Relaxed crystal structures

Cs3Eu2Cl9 (P-3m1), relaxed in r2SCAN+rVV10:
{"group": "P-3m1", "cell": {"a": 7.539, "c": 9.238}, "sites": [["Cs", "1a", 0, 0, 0], ["Cs", "2d", "1/3", "2/3", 0.351], ["Eu", "2d", "1/3", "2/3", 0.8163], ["Cl", "3e", 0.5, 0, 0], ["Cl", "6i", 0.1632, 0.8368, 0.6715]]}

Cs3Eu2F9 (P-3m1), relaxed in r2SCAN+rVV10:
{"group": "P-3m1", "cell": {"a": 6.512, "c": 8.218}, "sites": [["Cs", "1a", 0, 0, 0], ["Cs", "2d", "1/3", "2/3", 0.3695], ["Eu", "2d", "1/3", "2/3", 0.8378], ["F", "3e", 0.5, 0, 0], ["F", "6i", 0.1742, 0.8258, 0.6964]]}

CsEu2F7 (Cmmm), relaxed in r2SCAN+rVV10:
{"group": "Cmmm", "cell": {"a": 7.162, "b": 11.703, "c": 4.437}, "sites": [["Cs", "2c", 0.5, 0, 0.5], ["Eu", "4i", 0, 0.1925, 0], ["F", "2a", 0, 0, 0], ["F", "8p", 0.3116, 0.1465, 0], ["F", "4j", 0, 0.2033, 0.5]]}

Cs2NaEuF6 (Fm-3m), relaxed in r2SCAN+rVV10:
{"group": "Fm-3m", "cell": {"a": 9.018}, "sites": [["Cs", "8c", 0.25, 0.25, 0.25], ["Na", "4b", 0.5, 0.5, 0.5], ["Eu", "4a", 0, 0, 0], ["F", "24e", 0.2465, 0, 0]]}

CsEuScF7 (Cmcm), relaxed in r2SCAN+rVV10:
{"group": "Cmcm", "cell": {"a": 6.865, "b": 11.327, "c": 8.53}, "sites": [["Cs", "4b", 0, 0.5, 0], ["Eu", "4c", 0, 0.1902, 0.25], ["Sc", "4c", 0, 0.8075, 0.25], ["F", "4c", 0, 0.9897, 0.25], ["F", "8f", 0, 0.1991, 0.5114], ["F", "8g", 0.3237, 0.1526, 0.25], ["F", "8g", 0.2036, 0.3541, 0.25]]}

CsEu2F7 (Fd-3m), relaxed in r2SCAN+rVV10:
{"group": "Fd-3m", "origin": 2, "cell": {"a": 11.198}, "sites": [["Cs", "8b", 0.375, 0.375, 0.375], ["Eu", "16c", 0, 0, 0], ["F", "8a", 0.125, 0.125, 0.125], ["F", "48f", 0.3526, 0.125, 0.125]]}

CsEuMgF6 (Imma), relaxed in r2SCAN+rVV10:
{"group": "Imma", "cell": {"a": 7.321, "b": 7.813, "c": 10.163}, "sites": [["Cs", "4e", 0, 0.25, 0.5933], ["Eu", "4a", 0, 0, 0], ["Mg", "4c", 0.25, 0.25, 0.25], ["F", "4e", 0, 0.25, 0.8893], ["F", "4e", 0, 0.25, 0.1874], ["F", "16j", 0.2596, 0.0659, 0.116]]}

RbMgScF6 (Imma), no spin, relaxed in r2SCAN+rVV10:
{"group": "Imma", "cell": {"a": 7.251, "b": 7.52, "c": 10.458}, "sites": [["Rb", "4e", 0, 0.25, 0.5808], ["Sc", "4a", 0, 0, 0], ["Mg", "4c", 0.25, 0.25, 0.25], ["F", "4e", 0, 0.25, 0.9248], ["F", "4e", 0, 0.25, 0.3082], ["F", "16j", 0.2024, 0.0627, 0.1206]]}

CsEu2F7 (C2/m), relaxed in r2SCAN+rVV10:
{"group": "C2/m", "cell": {"a": 13.768, "b": 8.803, "c": 6.811, "beta": 117.72}, "sites": [["Cs", "4i", 0.2463, 0, 0.5133], ["Eu", "8j", 0.0948, 0.2495, 0.8125], ["F", "4g", 0, 0.1995, 0], ["F", "4i", 0.1057, 0, 0.7568], ["F", "4i", 0.4072, 0, 0.129], ["F", "8j", 0.0819, 0.2678, 0.4598], ["F", "8j", 0.2325, 0.2143, 0.1624]]}

Cs2KEuF6 (Fm-3m), relaxed in r2SCAN+rVV10:
{"group": "Fm-3m", "cell": {"a": 9.449}, "sites": [["Cs", "8c", 0.25, 0.25, 0.25], ["K", "4b", 0.5, 0.5, 0.5], ["Eu", "4a", 0, 0, 0], ["F", "24e", 0.2341, 0, 0]]}

CsEuYF7 (Cm), relaxed in r2SCAN+rVV10:
{"group": "Cm", "cell": {"a": 13.58, "b": 8.792, "c": 6.749, "beta": 117.42}, "sites": [["Cs", "2a", 0.2463, 0, 0.5133], ["Cs", "2a", 0.7577, 0, 0.5095], ["Eu", "4b", 0.0975, 0.2493, 0.8237], ["Y", "4b", 0.9067, 0.2492, 0.2032], ["F", "4b", 1.0008, 0.2103, 0.0156], ["F", "2a", 0.109, 0, 0.7826], ["F", "2a", 0.8993, 0, 0.2439], ["F", "2a", 0.4053, 0, 0.1763], ["F", "2a", 0.5983, 0, 0.8639], ["F", "4b", 0.0831, 0.2612, 0.4669], ["F", "4b", 0.9198, 0.2651, 0.5494], ["F", "4b", 0.2356, 0.2346, 0.1801], ["F", "4b", 0.7743, 0.2335, 0.8507]]}
